Relaxed surfaces of MnMoO4 (C2/m)

Miller indices refer to the conventional cell with roughly a = 10.5 Å, b = 9.5 Å, c = 7.1 Å, beta = 106.3°. A slab's termination, or an adsorbate's site, needn't be the most stable one. Unless it was free, the lattice is the bulk crystal's, which may come from another functional.

A (110) slab with H2O added as an adsorbate (H2Mn16Mo16O65), relaxed in r2SCAN+U with the first 28 atoms held:
99
Lattice="8.9697 0 0 0.1162 11.1041 0 0 0 26.8991" pbc="T T F"
O 0.319 4.261 6.235
O 4.866 9.81 6.235
O 6.216 1.38 6.413
O 6.346 4.16 6.387
O 1.789 6.932 6.419
O 1.92 9.712 6.389
O 3.304 1.244 6.507
O 7.842 6.801 6.506
O 0.455 1.197 6.575
O 3.12 4.333 6.62
O 4.992 6.745 6.577
O 7.665 9.89 6.632
Mn 7.953 2.688 6.656
Mn 3.527 8.239 6.659
Mn 4.617 2.863 6.776
Mn 0.19 8.415 6.78
Mo 1.9 0.313 7.038
Mo 1.626 5.19 6.969
Mo 6.441 5.865 7.037
Mo 6.167 10.745 6.971
O 8.141 2.643 8.717
O 1.321 5.253 8.695
O 3.723 8.198 8.72
O 5.856 10.816 8.695
O 2.019 0.142 8.775
O 4.567 3.219 8.815
O 6.56 5.693 8.774
O 0.146 8.771 8.818
Mo 8.329 2.423 10.441
Mo 3.901 7.971 10.444
Mo 4.154 3.121 10.509
Mo 8.688 8.673 10.508
Mn 2.268 0.051 10.846
O 3.991 1.346 10.816
O 0.806 1.538 10.816
O 2.621 3.903 10.79
Mn 1.18 5.439 10.797
O 8.534 6.899 10.815
O 7.15 9.449 10.777
Mn 5.729 11.002 10.792
Mn 6.815 5.609 10.852
O 5.345 7.094 10.856
O 6.952 1.502 11.041
O 2.519 7.047 11.025
O 8.431 4.083 11.221
O 4.003 9.628 11.234
O 5.419 4.074 11.373
O 0.978 9.631 11.375
O 5.487 0.137 13.023
O 1.024 5.719 13.037
O 2.444 0.156 13.164
O 6.982 5.709 13.173
O 3.929 2.737 13.326
O 8.424 8.314 13.328
O 8.292 0.353 13.527
O 1.106 2.71 13.508
O 3.834 5.87 13.537
Mn 4.182 9.725 13.538
O 6.884 2.874 13.613
Mn 8.601 4.183 13.564
Mn 5.27 4.338 13.586
O 2.45 8.425 13.555
Mn 0.841 9.885 13.583
O 5.634 8.229 13.81
Mo 6.756 1.089 13.883
Mo 2.543 1.826 13.922
Mo 2.316 6.653 13.878
Mo 7.121 7.342 14.008
O 6.405 0.926 15.591
O 8.938 4.045 15.625
O 1.969 6.558 15.588
O 4.153 9.777 15.614
O 2.721 1.646 15.65
O 5.13 4.574 15.684
O 7.476 7.03 15.688
O 0.573 10.114 15.665
Mo 4.519 9.507 17.305
Mo 0.057 3.894 17.366
Mo 4.831 4.58 17.413
Mo 0.416 10.151 17.409
O 6.043 8.667 17.513
Mn 6.316 1.347 17.621
Mn 1.881 6.91 17.624
Mn 2.975 1.541 17.698
O 3.325 5.393 17.802
Mn 7.53 7.102 17.779
O 4.7 2.83 17.938
O 1.478 2.986 17.869
O 7.594 2.996 17.881
O 0.322 8.412 17.948
O 7.943 11.024 17.921
O 4.584 0.071 18.037
O 0.162 5.596 18.006
O 3.264 8.461 17.986
O 1.816 11.015 18.046
O 6.111 5.513 18.187
H 6.363 6.733 20.015
O 7.098 7.361 19.992
H 6.713 8.229 20.149

A (110) slab with H2O added as an adsorbate (H2Mn16Mo16O65), relaxed in r2SCAN+U with the first 28 atoms held:
99
Lattice="8.9697 0 0 0.1162 11.1041 0 0 0 26.8991" pbc="T T F"
O 0.319 4.261 6.235
O 4.866 9.81 6.235
O 6.216 1.38 6.413
O 6.346 4.16 6.387
O 1.789 6.932 6.419
O 1.92 9.712 6.389
O 3.304 1.244 6.507
O 7.842 6.801 6.506
O 0.455 1.197 6.575
O 3.12 4.333 6.62
O 4.992 6.745 6.577
O 7.665 9.89 6.632
Mn 7.953 2.688 6.656
Mn 3.527 8.239 6.659
Mn 4.617 2.863 6.776
Mn 0.19 8.415 6.78
Mo 1.9 0.313 7.038
Mo 1.626 5.19 6.969
Mo 6.441 5.865 7.037
Mo 6.167 10.745 6.971
O 8.141 2.643 8.717
O 1.321 5.253 8.695
O 3.723 8.198 8.72
O 5.856 10.816 8.695
O 2.019 0.142 8.775
O 4.567 3.219 8.815
O 6.56 5.693 8.774
O 0.146 8.771 8.818
Mo 8.326 2.417 10.441
Mo 3.902 7.973 10.443
Mo 4.146 3.12 10.507
Mo 8.689 8.672 10.508
Mn 2.272 0.05 10.844
O 3.994 1.345 10.811
O 0.806 1.543 10.847
O 2.608 3.896 10.778
Mn 1.182 5.444 10.792
Mn 6.808 5.597 10.846
O 8.525 6.899 10.821
O 5.339 7.075 10.822
O 7.153 9.448 10.784
Mn 5.723 10.995 10.809
O 6.955 1.483 11.021
O 2.514 7.059 11.032
O 8.419 4.076 11.227
O 4.007 9.633 11.223
O 5.407 4.076 11.376
O 0.972 9.632 11.383
O 1.053 5.686 13.008
O 2.429 0.156 13.139
O 5.441 0.178 13.066
O 6.981 5.703 13.19
O 3.868 2.77 13.302
O 8.474 8.277 13.354
Mn 8.593 4.178 13.542
O 5.65 8.262 13.485
O 6.868 2.871 13.574
Mn 5.26 4.332 13.593
O 3.851 5.899 13.55
O 2.462 8.423 13.594
Mn 4.17 9.732 13.566
Mn 0.833 9.892 13.585
O 8.224 0.301 13.704
O 1.07 2.676 13.726
Mo 2.312 6.644 13.877
Mo 7.075 7.379 13.937
Mo 6.699 1.114 13.959
Mo 2.555 1.796 13.955
O 6.262 1.087 15.648
O 2.88 1.494 15.644
O 8.66 4.194 15.626
O 1.931 6.495 15.579
O 4.545 9.584 15.624
O 5.01 4.55 15.679
O 7.217 7.217 15.673
O 0.868 10.053 15.683
Mo 8.976 3.962 17.331
Mo 4.81 4.609 17.418
Mo 4.567 9.452 17.367
Mo 0.468 10.127 17.389
O 1.518 3.106 17.607
Mn 1.848 6.917 17.611
O 7.898 10.918 17.633
Mn 6.264 1.358 17.729
Mn 2.939 1.547 17.703
Mn 7.479 7.113 17.72
O 3.102 8.583 17.84
O 3.374 5.517 17.872
O 5.97 8.552 17.94
O 4.505 0.048 18.002
O 4.654 2.876 17.972
O 7.683 2.96 17.993
O 0.138 5.639 18.038
O 0.258 8.398 17.97
O 6.203 5.471 18.078
O 1.557 0.036 18.199
O 6.676 1.253 19.959
H 7.392 1.905 19.973
H 7.104 0.409 20.142

A (110) slab with H2O added as an adsorbate (H2Mn16Mo16O65), relaxed in r2SCAN+U with the first 28 atoms held:
99
Lattice="8.9697 0 0 0.1162 11.1041 0 0 0 26.8991" pbc="T T F"
O 0.319 4.261 6.235
O 4.866 9.81 6.235
O 6.216 1.38 6.413
O 6.346 4.16 6.387
O 1.789 6.932 6.419
O 1.92 9.712 6.389
O 3.304 1.244 6.507
O 7.842 6.801 6.506
O 0.455 1.197 6.575
O 3.12 4.333 6.62
O 4.992 6.745 6.577
O 7.665 9.89 6.632
Mn 7.953 2.688 6.656
Mn 3.527 8.239 6.659
Mn 4.617 2.863 6.776
Mn 0.19 8.415 6.78
Mo 1.9 0.313 7.038
Mo 1.626 5.19 6.969
Mo 6.441 5.865 7.037
Mo 6.167 10.745 6.971
O 8.141 2.643 8.717
O 1.321 5.253 8.695
O 3.723 8.198 8.72
O 5.856 10.816 8.695
O 2.019 0.142 8.775
O 4.567 3.219 8.815
O 6.56 5.693 8.774
O 0.146 8.771 8.818
Mo 8.328 2.423 10.44
Mo 3.902 7.971 10.444
Mo 4.154 3.121 10.509
Mo 8.689 8.673 10.508
Mn 2.269 0.051 10.845
O 3.991 1.345 10.814
O 0.803 1.536 10.817
O 2.621 3.902 10.789
Mn 1.182 5.44 10.796
O 8.535 6.899 10.815
O 7.151 9.45 10.778
Mn 5.729 11.001 10.792
Mn 6.816 5.609 10.85
O 5.348 7.095 10.855
O 6.949 1.503 11.039
O 2.523 7.045 11.026
O 8.432 4.082 11.223
O 4.004 9.627 11.234
O 5.42 4.076 11.372
O 0.98 9.63 11.374
O 5.482 0.14 13.025
O 1.028 5.718 13.036
O 2.445 0.157 13.161
O 6.984 5.709 13.174
O 3.924 2.744 13.317
O 8.425 8.315 13.33
O 8.287 0.349 13.522
O 1.102 2.705 13.518
O 3.838 5.872 13.544
Mn 4.182 9.724 13.541
O 6.882 2.873 13.611
Mn 8.601 4.183 13.562
Mn 5.271 4.339 13.585
O 2.451 8.426 13.556
Mn 0.841 9.886 13.58
O 5.633 8.228 13.807
Mo 6.755 1.089 13.883
Mo 2.546 1.826 13.92
Mo 2.318 6.654 13.879
Mo 7.121 7.343 14.009
O 6.408 0.927 15.591
O 2.736 1.643 15.647
O 8.938 4.056 15.624
O 1.967 6.56 15.588
O 4.161 9.775 15.619
O 5.151 4.579 15.686
O 7.475 7.033 15.689
O 0.592 10.131 15.662
Mo 4.529 9.512 17.31
Mo 0.064 3.902 17.363
Mo 4.844 4.586 17.412
Mo 0.43 10.162 17.405
O 6.055 8.674 17.516
Mn 6.326 1.352 17.62
Mn 1.891 6.917 17.623
Mn 2.984 1.546 17.696
O 3.336 5.4 17.792
Mn 7.537 7.113 17.781
O 4.709 2.836 17.935
O 1.486 2.993 17.859
O 7.603 3 17.882
O 0.334 8.42 17.935
O 7.954 11.032 17.913
O 4.593 0.077 18.038
O 0.171 5.601 18.008
O 3.276 8.466 17.993
O 1.827 11.023 18.051
O 6.12 5.518 18.197
H 6.437 6.679 20.03
O 7.133 7.35 19.992
H 6.693 8.192 20.15

A (110) slab with H2O added as an adsorbate (H2Mn16Mo16O65), relaxed in r2SCAN+U with the first 28 atoms held:
99
Lattice="8.9697 0 0 0.1162 11.1041 0 0 0 26.8991" pbc="T T F"
O 0.319 4.261 6.235
O 4.866 9.81 6.235
O 6.216 1.38 6.413
O 6.346 4.16 6.387
O 1.789 6.932 6.419
O 1.92 9.712 6.389
O 3.304 1.244 6.507
O 7.842 6.801 6.506
O 0.455 1.197 6.575
O 3.12 4.333 6.62
O 4.992 6.745 6.577
O 7.665 9.89 6.632
Mn 7.953 2.688 6.656
Mn 3.527 8.239 6.659
Mn 4.617 2.863 6.776
Mn 0.19 8.415 6.78
Mo 1.9 0.313 7.038
Mo 1.626 5.19 6.969
Mo 6.441 5.865 7.037
Mo 6.167 10.745 6.971
O 8.141 2.643 8.717
O 1.321 5.253 8.695
O 3.723 8.198 8.72
O 5.856 10.816 8.695
O 2.019 0.142 8.775
O 4.567 3.219 8.815
O 6.56 5.693 8.774
O 0.146 8.771 8.818
Mo 8.328 2.418 10.441
Mo 3.902 7.973 10.443
Mo 4.148 3.121 10.508
Mo 8.689 8.674 10.509
Mn 2.27 0.049 10.845
O 3.992 1.347 10.819
O 0.806 1.539 10.836
O 2.611 3.898 10.784
Mn 1.181 5.444 10.792
Mn 6.81 5.599 10.846
O 8.527 6.901 10.821
O 5.342 7.08 10.826
O 7.152 9.449 10.783
Mn 5.726 10.998 10.806
O 6.956 1.488 11.028
O 2.517 7.055 11.03
O 8.423 4.078 11.225
O 4.005 9.633 11.224
O 5.407 4.076 11.379
O 0.971 9.634 11.385
O 1.043 5.697 13.01
O 5.46 0.167 13.056
O 2.435 0.153 13.155
O 6.985 5.703 13.184
O 3.893 2.752 13.334
O 8.463 8.288 13.356
Mn 8.592 4.18 13.543
O 5.641 8.25 13.525
O 1.079 2.688 13.634
O 6.871 2.874 13.584
Mn 5.259 4.335 13.597
O 3.842 5.891 13.557
O 2.457 8.427 13.582
Mn 4.172 9.734 13.551
Mn 0.833 9.893 13.596
O 8.24 0.319 13.697
Mo 2.307 6.65 13.875
Mo 7.079 7.372 13.946
Mo 6.707 1.113 13.954
Mo 2.543 1.805 13.952
O 6.274 1.065 15.643
O 8.74 4.127 15.627
O 1.918 6.516 15.574
O 4.492 9.611 15.613
O 2.785 1.543 15.661
O 5.048 4.559 15.688
O 7.247 7.183 15.677
O 0.822 10.05 15.698
Mo 8.982 3.948 17.35
Mo 4.806 4.614 17.423
Mo 4.547 9.461 17.354
Mo 0.448 10.123 17.409
Mn 1.835 6.921 17.605
Mn 6.249 1.361 17.727
Mn 2.926 1.547 17.721
O 1.5 3.087 17.721
Mn 7.464 7.111 17.731
O 7.89 10.933 17.685
O 3.347 5.499 17.843
O 3.102 8.57 17.845
O 5.967 8.568 17.892
O 4.489 0.056 17.996
O 4.646 2.879 17.972
O 7.649 2.986 17.992
O 0.12 5.642 18.017
O 0.246 8.393 17.986
O 6.165 5.499 18.119
O 1.559 0.012 18.207
O 6.642 1.292 19.967
H 7.27 2.027 19.975
H 7.177 0.503 20.1

A (110) slab with NH3 added as an adsorbate (H3Mn16Mo16NO64), relaxed in r2SCAN+U with the first 28 atoms held:
100
Lattice="8.9697 0 0 0.1162 11.1041 0 0 0 26.8991" pbc="T T F"
O 0.319 4.261 6.235
O 4.866 9.81 6.235
O 6.216 1.38 6.413
O 6.346 4.16 6.387
O 1.789 6.932 6.419
O 1.92 9.712 6.389
O 3.304 1.244 6.507
O 7.842 6.801 6.506
O 0.455 1.197 6.575
O 3.12 4.333 6.62
O 4.992 6.745 6.577
O 7.665 9.89 6.632
Mn 7.953 2.688 6.656
Mn 3.527 8.239 6.659
Mn 4.617 2.863 6.776
Mn 0.19 8.415 6.78
Mo 1.9 0.313 7.038
Mo 1.626 5.19 6.969
Mo 6.441 5.865 7.037
Mo 6.167 10.745 6.971
O 8.141 2.643 8.717
O 1.321 5.253 8.695
O 3.723 8.198 8.72
O 5.856 10.816 8.695
O 2.019 0.142 8.775
O 4.567 3.219 8.815
O 6.56 5.693 8.774
O 0.146 8.771 8.818
Mo 8.327 2.424 10.441
Mo 3.901 7.971 10.444
Mo 4.156 3.119 10.509
Mo 8.688 8.673 10.508
Mn 2.268 0.052 10.846
O 3.991 1.342 10.809
O 0.802 1.535 10.814
O 2.624 3.901 10.787
Mn 1.18 5.435 10.798
O 8.537 6.9 10.815
O 7.15 9.45 10.777
Mn 5.729 11.001 10.792
Mn 6.819 5.613 10.852
O 5.348 7.097 10.86
O 6.947 1.505 11.042
O 2.52 7.044 11.021
O 8.432 4.084 11.22
O 4.003 9.626 11.234
O 5.426 4.074 11.366
O 0.98 9.629 11.373
O 5.487 0.134 13.023
O 1.024 5.721 13.036
O 2.444 0.161 13.16
O 6.986 5.712 13.178
O 3.926 2.74 13.297
O 8.417 8.322 13.333
O 8.294 0.351 13.507
O 1.103 2.712 13.496
O 3.841 5.873 13.505
O 2.454 8.427 13.542
Mn 4.188 9.721 13.543
O 6.89 2.872 13.617
Mn 8.604 4.187 13.581
Mn 5.274 4.337 13.566
Mn 0.847 9.886 13.578
Mo 6.763 1.085 13.877
Mo 2.544 1.833 13.91
Mo 2.326 6.655 13.862
O 5.638 8.227 13.875
Mo 7.132 7.338 14.029
O 6.428 0.912 15.588
O 2.729 1.671 15.64
O 8.982 4.054 15.641
O 1.998 6.562 15.575
O 4.093 9.817 15.616
O 5.12 4.57 15.653
O 7.538 7.001 15.693
O 0.608 10.166 15.655
Mo 4.535 9.525 17.285
Mo 0.097 3.908 17.382
Mo 4.847 4.585 17.386
O 6.07 8.694 17.4
Mo 0.456 10.179 17.398
Mn 6.351 1.353 17.615
Mn 1.916 6.928 17.601
Mn 3.013 1.555 17.683
O 3.343 5.398 17.794
Mn 7.519 7.121 17.79
O 4.733 2.836 17.92
O 1.515 2.997 17.887
O 7.639 2.999 17.897
O 0.382 8.439 17.926
O 7.98 11.034 17.934
O 4.623 0.079 18.036
O 0.201 5.606 18.038
O 3.319 8.458 18.005
O 6.143 5.51 18.129
O 1.855 11.034 18.052
N 7.248 7.539 19.976
H 6.29 7.318 20.224
H 7.416 8.508 20.221
H 7.854 6.959 20.544

A (110) slab with NH3 added as an adsorbate (H3Mn16Mo16NO64), relaxed in r2SCAN+U with the first 28 atoms held:
100
Lattice="8.9697 0 0 0.1162 11.1041 0 0 0 26.8991" pbc="T T F"
O 0.319 4.261 6.235
O 4.866 9.81 6.235
O 6.216 1.38 6.413
O 6.346 4.16 6.387
O 1.789 6.932 6.419
O 1.92 9.712 6.389
O 3.304 1.244 6.507
O 7.842 6.801 6.506
O 0.455 1.197 6.575
O 3.12 4.333 6.62
O 4.992 6.745 6.577
O 7.665 9.89 6.632
Mn 7.953 2.688 6.656
Mn 3.527 8.239 6.659
Mn 4.617 2.863 6.776
Mn 0.19 8.415 6.78
Mo 1.9 0.313 7.038
Mo 1.626 5.19 6.969
Mo 6.441 5.865 7.037
Mo 6.167 10.745 6.971
O 8.141 2.643 8.717
O 1.321 5.253 8.695
O 3.723 8.198 8.72
O 5.856 10.816 8.695
O 2.019 0.142 8.775
O 4.567 3.219 8.815
O 6.56 5.693 8.774
O 0.146 8.771 8.818
Mo 8.326 2.413 10.44
Mo 3.906 7.984 10.446
Mo 4.148 3.117 10.509
Mo 8.694 8.679 10.511
Mn 2.266 0.047 10.848
O 3.993 1.334 10.793
O 2.61 3.899 10.751
Mn 1.184 5.451 10.762
Mn 6.804 5.609 10.845
O 8.521 6.91 10.825
O 5.353 7.104 10.827
O 7.164 9.464 10.798
Mn 5.717 10.993 10.807
O 0.811 1.55 10.857
O 6.961 1.472 11.024
O 2.526 7.067 11.051
O 8.411 4.072 11.225
O 4.003 9.637 11.237
O 5.423 4.078 11.353
O 0.989 9.609 11.4
O 1.045 5.668 12.918
O 5.474 0.166 13.079
O 2.425 0.16 13.157
O 3.837 2.806 13.172
O 6.969 5.722 13.186
O 8.462 8.291 13.416
Mn 8.585 4.182 13.499
O 3.86 5.871 13.45
O 8.307 0.269 13.605
O 6.871 2.833 13.551
Mn 5.273 4.314 13.577
O 5.621 8.273 13.56
Mn 4.161 9.748 13.618
Mn 0.876 9.858 13.638
O 2.448 8.391 13.696
O 1.068 2.697 13.808
Mo 2.316 6.58 13.818
Mo 6.784 1.069 13.921
Mo 2.576 1.828 13.92
Mo 7.056 7.381 13.969
O 1.895 6.216 15.472
O 6.469 0.997 15.634
O 3.041 1.563 15.575
O 8.395 4.26 15.561
O 4.965 4.581 15.653
O 7.205 7.209 15.699
O 4.51 9.858 15.654
O 0.996 10.173 15.872
O 1.55 3.302 17.239
Mo 8.916 3.989 17.209
O 3.398 7.967 17.212
Mo 4.873 4.61 17.406
Mo 4.422 9.439 17.354
Mn 1.869 6.695 17.47
Mn 3.123 1.695 17.61
Mo 0.664 10.123 17.574
Mn 6.344 1.218 17.674
Mn 7.441 7.22 17.736
O 4.861 2.869 17.944
O 0.335 8.367 17.927
O 5.938 8.721 17.921
O 8.074 10.85 17.884
O 4.533 0.147 17.986
O 7.852 2.77 17.962
O 3.39 5.333 17.992
O 6.252 5.52 18.038
O 0.091 5.644 17.977
O 1.311 0.807 18.245
H 0.596 1.462 18.213
N 2.567 9.778 18.647
H 2.485 8.909 19.164
H 2.719 10.524 19.315

A (110) slab with NH3 added as an adsorbate (H3Mn16Mo16NO64), relaxed in r2SCAN+U with the first 28 atoms held:
100
Lattice="8.9697 0 0 0.1162 11.1041 0 0 0 26.8991" pbc="T T F"
O 0.319 4.261 6.235
O 4.866 9.81 6.235
O 6.216 1.38 6.413
O 6.346 4.16 6.387
O 1.789 6.932 6.419
O 1.92 9.712 6.389
O 3.304 1.244 6.507
O 7.842 6.801 6.506
O 0.455 1.197 6.575
O 3.12 4.333 6.62
O 4.992 6.745 6.577
O 7.665 9.89 6.632
Mn 7.953 2.688 6.656
Mn 3.527 8.239 6.659
Mn 4.617 2.863 6.776
Mn 0.19 8.415 6.78
Mo 1.9 0.313 7.038
Mo 1.626 5.19 6.969
Mo 6.441 5.865 7.037
Mo 6.167 10.745 6.971
O 8.141 2.643 8.717
O 1.321 5.253 8.695
O 3.723 8.198 8.72
O 5.856 10.816 8.695
O 2.019 0.142 8.775
O 4.567 3.219 8.815
O 6.56 5.693 8.774
O 0.146 8.771 8.818
Mo 8.32 2.42 10.439
Mo 3.897 7.968 10.442
Mo 4.134 3.124 10.506
Mo 8.685 8.675 10.509
O 3.967 1.358 10.841
O 0.787 1.521 10.825
O 2.595 3.891 10.784
Mn 1.173 5.447 10.808
O 8.521 6.906 10.838
O 5.339 7.078 10.832
O 7.147 9.448 10.781
Mn 5.713 10.995 10.79
Mn 2.252 0.043 10.858
Mn 6.803 5.595 10.854
O 6.933 1.503 11.019
O 2.518 7.041 11.014
O 8.417 4.086 11.211
O 3.981 9.634 11.218
O 5.367 4.086 11.406
O 0.959 9.625 11.405
O 5.473 0.131 12.986
O 1.04 5.7 13.036
O 2.434 0.138 13.211
O 6.976 5.691 13.187
O 8.453 8.271 13.426
O 1.107 2.706 13.495
O 3.936 2.699 13.454
O 6.889 2.867 13.549
O 5.622 8.235 13.512
Mn 4.163 9.725 13.533
O 8.253 0.326 13.632
Mn 8.591 4.174 13.55
Mn 5.248 4.335 13.623
O 2.449 8.412 13.6
Mn 0.825 9.876 13.641
O 3.775 5.85 13.838
Mo 6.709 1.101 13.874
Mo 2.512 1.807 13.979
Mo 2.233 6.66 13.991
Mo 7.049 7.355 13.966
O 6.252 1.012 15.558
O 8.894 4.029 15.618
O 1.681 6.645 15.645
O 4.463 9.645 15.597
O 2.588 1.612 15.716
O 5.353 4.433 15.72
O 7.154 7.143 15.698
O 0.668 10.074 15.743
Mo 4.513 9.491 17.339
Mo 8.901 3.9 17.361
Mo 4.853 4.549 17.397
O 3.317 5.372 17.522
Mo 0.326 10.152 17.461
Mn 6.179 1.364 17.588
Mn 1.783 6.901 17.731
Mn 7.38 7.1 17.747
Mn 2.83 1.558 17.767
O 7.449 3.011 17.844
O 3.085 8.591 17.838
O 7.797 11.021 17.772
O 5.932 8.602 17.881
O 4.453 0.088 17.994
O 4.592 2.834 18.004
O 1.346 3.03 17.952
O 8.931 5.597 18.002
O 0.127 8.431 18.043
O 1.615 11.085 18.231
O 6.019 5.558 18.265
N 2.097 6.726 19.945
H 3.09 6.648 20.127
H 1.645 5.914 20.347
H 1.753 7.55 20.424

A (110) slab with NH3 added as an adsorbate (H3Mn16Mo16NO64), relaxed in r2SCAN+U with the first 28 atoms held:
100
Lattice="8.9697 0 0 0.1162 11.1041 0 0 0 26.8991" pbc="T T F"
O 0.319 4.261 6.235
O 4.866 9.81 6.235
O 6.216 1.38 6.413
O 6.346 4.16 6.387
O 1.789 6.932 6.419
O 1.92 9.712 6.389
O 3.304 1.244 6.507
O 7.842 6.801 6.506
O 0.455 1.197 6.575
O 3.12 4.333 6.62
O 4.992 6.745 6.577
O 7.665 9.89 6.632
Mn 7.953 2.688 6.656
Mn 3.527 8.239 6.659
Mn 4.617 2.863 6.776
Mn 0.19 8.415 6.78
Mo 1.9 0.313 7.038
Mo 1.626 5.19 6.969
Mo 6.441 5.865 7.037
Mo 6.167 10.745 6.971
O 8.141 2.643 8.717
O 1.321 5.253 8.695
O 3.723 8.198 8.72
O 5.856 10.816 8.695
O 2.019 0.142 8.775
O 4.567 3.219 8.815
O 6.56 5.693 8.774
O 0.146 8.771 8.818
Mo 8.329 2.424 10.442
Mo 3.904 7.97 10.444
Mo 4.158 3.117 10.51
Mo 8.691 8.671 10.509
Mn 2.274 0.052 10.837
O 3.999 1.335 10.792
O 0.807 1.541 10.823
O 2.624 3.902 10.777
Mn 1.185 5.437 10.796
Mn 6.823 5.612 10.845
O 8.541 6.894 10.807
O 7.154 9.451 10.775
Mn 5.733 11.001 10.793
O 5.35 7.097 10.856
O 6.952 1.502 11.041
O 2.522 7.046 11.028
O 8.437 4.08 11.23
O 4.013 9.622 11.243
O 5.436 4.077 11.351
O 0.992 9.628 11.362
O 5.477 0.149 13.05
O 2.444 0.164 13.14
O 1.028 5.718 13.051
O 3.9 2.769 13.214
O 6.987 5.716 13.174
O 8.412 8.333 13.279
O 8.295 0.351 13.483
Mn 5.272 4.34 13.548
O 3.855 5.885 13.468
Mn 4.186 9.719 13.547
O 1.095 2.702 13.578
O 6.876 2.87 13.617
Mn 8.598 4.187 13.579
O 2.447 8.424 13.565
Mn 0.846 9.888 13.558
Mo 6.772 1.085 13.888
Mo 2.567 1.833 13.89
Mo 2.341 6.646 13.868
O 5.641 8.228 13.872
Mo 7.143 7.349 14.007
O 6.476 0.915 15.607
O 2.859 1.649 15.601
O 5.06 4.561 15.632
O 2.053 6.517 15.587
O 4.105 9.808 15.62
O 0.585 10.146 15.635
O 8.869 4.073 15.654
O 7.578 7.037 15.668
Mo 4.554 9.518 17.288
Mo 0.101 3.899 17.383
Mo 4.869 4.574 17.375
O 6.085 8.679 17.396
Mo 0.482 10.157 17.382
Mn 6.395 1.335 17.638
Mn 1.958 6.904 17.614
Mn 3.056 1.544 17.65
O 1.567 3.008 17.779
Mn 7.561 7.108 17.766
O 4.777 2.826 17.911
O 3.401 5.41 17.863
O 0.424 8.418 17.91
O 4.657 0.07 18.042
O 7.704 2.947 17.977
O 0.237 5.591 18.049
O 3.341 8.453 18.016
O 1.893 11.025 17.996
O 8.011 10.995 17.958
O 6.217 5.471 18.058
N 7.289 7.597 19.936
H 7.315 8.601 20.071
H 6.383 7.262 20.244
H 7.993 7.183 20.536

A (110) slab with NH3 added as an adsorbate (H3Mn16Mo16NO64), relaxed in r2SCAN+U with the first 28 atoms held:
100
Lattice="8.9697 0 0 0.1162 11.1041 0 0 0 26.8991" pbc="T T F"
O 0.319 4.261 6.235
O 4.866 9.81 6.235
O 6.216 1.38 6.413
O 6.346 4.16 6.387
O 1.789 6.932 6.419
O 1.92 9.712 6.389
O 3.304 1.244 6.507
O 7.842 6.801 6.506
O 0.455 1.197 6.575
O 3.12 4.333 6.62
O 4.992 6.745 6.577
O 7.665 9.89 6.632
Mn 7.953 2.688 6.656
Mn 3.527 8.239 6.659
Mn 4.617 2.863 6.776
Mn 0.19 8.415 6.78
Mo 1.9 0.313 7.038
Mo 1.626 5.19 6.969
Mo 6.441 5.865 7.037
Mo 6.167 10.745 6.971
O 8.141 2.643 8.717
O 1.321 5.253 8.695
O 3.723 8.198 8.72
O 5.856 10.816 8.695
O 2.019 0.142 8.775
O 4.567 3.219 8.815
O 6.56 5.693 8.774
O 0.146 8.771 8.818
Mo 8.321 2.42 10.439
Mo 3.898 7.968 10.442
Mo 4.136 3.124 10.506
Mo 8.686 8.675 10.509
O 3.971 1.357 10.836
O 0.789 1.524 10.826
O 2.597 3.892 10.786
Mn 1.176 5.447 10.806
O 8.523 6.905 10.836
O 5.34 7.079 10.833
O 7.149 9.449 10.782
Mn 5.714 10.995 10.789
Mn 2.254 0.044 10.855
Mn 6.803 5.596 10.851
O 6.935 1.502 11.021
O 2.52 7.041 11.017
O 8.418 4.084 11.215
O 3.984 9.633 11.22
O 5.373 4.084 11.403
O 0.963 9.624 11.402
O 5.472 0.136 12.99
O 1.042 5.701 13.039
O 2.435 0.14 13.206
O 6.976 5.693 13.182
O 3.925 2.71 13.435
O 8.45 8.273 13.415
O 1.098 2.699 13.512
Mn 8.593 4.176 13.549
O 5.619 8.233 13.525
Mn 4.164 9.726 13.531
O 8.258 0.323 13.613
O 6.889 2.866 13.554
Mn 5.251 4.333 13.62
O 2.449 8.414 13.598
Mn 0.827 9.875 13.635
O 3.784 5.853 13.824
Mo 6.717 1.098 13.873
Mo 2.514 1.807 13.977
Mo 2.242 6.66 13.986
Mo 7.052 7.354 13.964
O 6.277 1.002 15.561
O 8.896 4.04 15.617
O 1.704 6.64 15.645
O 4.457 9.654 15.596
O 2.616 1.611 15.713
O 5.342 4.434 15.717
O 7.173 7.135 15.694
O 0.659 10.083 15.737
Mo 4.523 9.491 17.336
Mo 8.912 3.901 17.36
Mo 4.858 4.548 17.399
O 3.325 5.374 17.54
Mo 0.332 10.156 17.459
Mn 6.189 1.364 17.589
Mn 1.796 6.904 17.729
Mn 7.392 7.097 17.744
Mn 2.843 1.555 17.765
O 7.462 3.009 17.841
O 3.102 8.587 17.842
O 7.808 11.025 17.789
O 1.359 3.03 17.943
O 5.947 8.602 17.866
O 4.468 0.087 17.997
O 4.603 2.832 18.005
O 8.944 5.597 18.005
O 0.138 8.433 18.036
O 1.63 11.081 18.222
O 6.033 5.554 18.259
N 2.086 6.71 19.947
H 3.078 6.697 20.15
H 1.679 5.859 20.318
H 1.678 7.495 20.441
